Relaxed crystal structures

Na2GeO3 (Cmc21), relaxed in r2SCAN+rVV10:
{"group": "Cmc2_1", "cell": {"a": 10.823, "b": 6.193, "c": 4.854}, "sites": [["Na", "8b", 0.1678, 0.1611, 0], ["Ge", "4a", 0, 0.3352, 0.4613], ["O", "4a", 0, 0.3933, 0.0935], ["O", "8b", 0.1371, 0.2034, 0.5224]]}

MgP2N4 (I-4), relaxed in r2SCAN+rVV10:
{"group": "I-4", "cell": {"a": 4.605, "c": 7.071}, "sites": [["Mg", "2b", 0, 0, 0.5], ["P", "2a", 0, 0, 0], ["P", "2c", 0, 0.5, 0.25], ["N", "8g", 0.1625, 0.2517, 0.125]]}
